Relaxed structures: Fm-3m Pb(111) on P63/mmc Ru(0001)

4 cells of Pb(111) on 7 of Ru(0001), with [1-10] along [5-4-10]; the film is strained by +1.8% and +1.8% in the plane and −2.0% along its normal. The learned potential PET-MAD placed the film on the substrate, for up to three pairs of terminations. DFT then relaxed up to 6 Å on each side of the interface, with the rest of the substrate held and the rest of the film rigid, and the same atoms of each slab alone.

The interface (Pb20Ru42), relaxed in r2SCAN+rVV10:
62
Lattice="-1.3496 7.0126 0 -5.3983 -4.6751 0 0 0 38.4" pbc="T T F"
Ru -5.397 -3.118 7.053
Ru -4.048 -0.78 7.053
Ru -1.349 -0.78 7.053
Ru -5.397 1.557 7.053
Ru -2.698 1.557 7.053
Ru -4.048 3.895 7.053
Ru -1.349 3.895 7.053
Ru -5.398 -1.558 9.105
Ru -2.699 -1.558 9.105
Ru -4.049 0.779 9.105
Ru -1.349 0.78 9.105
Ru -5.398 3.117 9.105
Ru -2.699 3.117 9.105
Ru -1.349 5.455 9.105
Ru -5.399 -3.118 11.257
Ru -4.049 -0.78 11.257
Ru -1.35 -0.78 11.257
Ru -5.399 1.557 11.257
Ru -2.7 1.557 11.257
Ru -4.049 3.895 11.257
Ru -1.35 3.895 11.257
Ru -5.404 -1.557 13.409
Ru -2.698 -1.558 13.411
Ru -4.054 0.778 13.405
Ru -1.35 0.775 13.403
Ru -5.401 3.112 13.411
Ru -2.7 3.118 13.404
Ru -1.353 5.453 13.411
Ru -5.397 -3.114 15.519
Ru -4.048 -0.786 15.518
Ru -1.338 -0.777 15.53
Ru -5.403 1.547 15.53
Ru -2.697 1.559 15.498
Ru -4.05 3.896 15.522
Ru -1.357 3.903 15.531
Ru -5.396 -1.562 17.595
Ru -2.699 -1.553 17.59
Ru -4.025 0.777 17.555
Ru -1.357 0.8 17.558
Ru -5.393 3.123 17.592
Ru -2.711 3.095 17.562
Ru -1.345 5.456 17.641
Pb -4.016 -2.318 20.023
Pb -1.436 -0.278 20.047
Pb -1.67 3.543 20.049
Pb -4.796 1.484 20.054
Pb -1.044 5.329 23.033
Pb -3.059 -0.504 23.064
Pb -0.371 1.813 23.055
Pb -3.728 2.985 23.063
Pb -5.099 -0.893 25.83
Pb -2.4 1.445 25.83
Pb -5.774 2.613 25.83
Pb -3.075 4.951 25.83
Pb -3.75 -2.454 28.707
Pb -1.051 -0.116 28.707
Pb -4.425 1.053 28.707
Pb -1.726 3.39 28.707
Pb -3.069 -0.508 31.404
Pb -0.369 1.83 31.404
Pb -3.743 2.999 31.404
Pb -1.044 5.336 31.404

The strained slab of Fm-3m Pb(111) alone (Pb20), relaxed in r2SCAN+rVV10:
20
Lattice="-1.3496 7.0126 0 -5.3983 -4.6751 0 0 0 25.6" pbc="T T F"
Pb -3.73 -2.527 7.402
Pb -1.024 -0.192 7.401
Pb -4.407 0.978 7.401
Pb -1.707 3.319 7.401
Pb -3.054 -0.585 9.977
Pb -0.357 1.75 9.978
Pb -3.729 2.917 9.978
Pb -1.031 5.255 9.98
Pb -5.044 -0.901 12.787
Pb -2.345 1.437 12.787
Pb -5.719 2.606 12.787
Pb -3.02 4.943 12.787
Pb -3.696 -2.461 15.665
Pb -0.996 -0.124 15.665
Pb -4.37 1.045 15.665
Pb -1.671 3.382 15.665
Pb -5.713 -2.853 18.362
Pb -3.014 -0.515 18.362
Pb -6.388 0.654 18.362
Pb -3.689 2.991 18.362
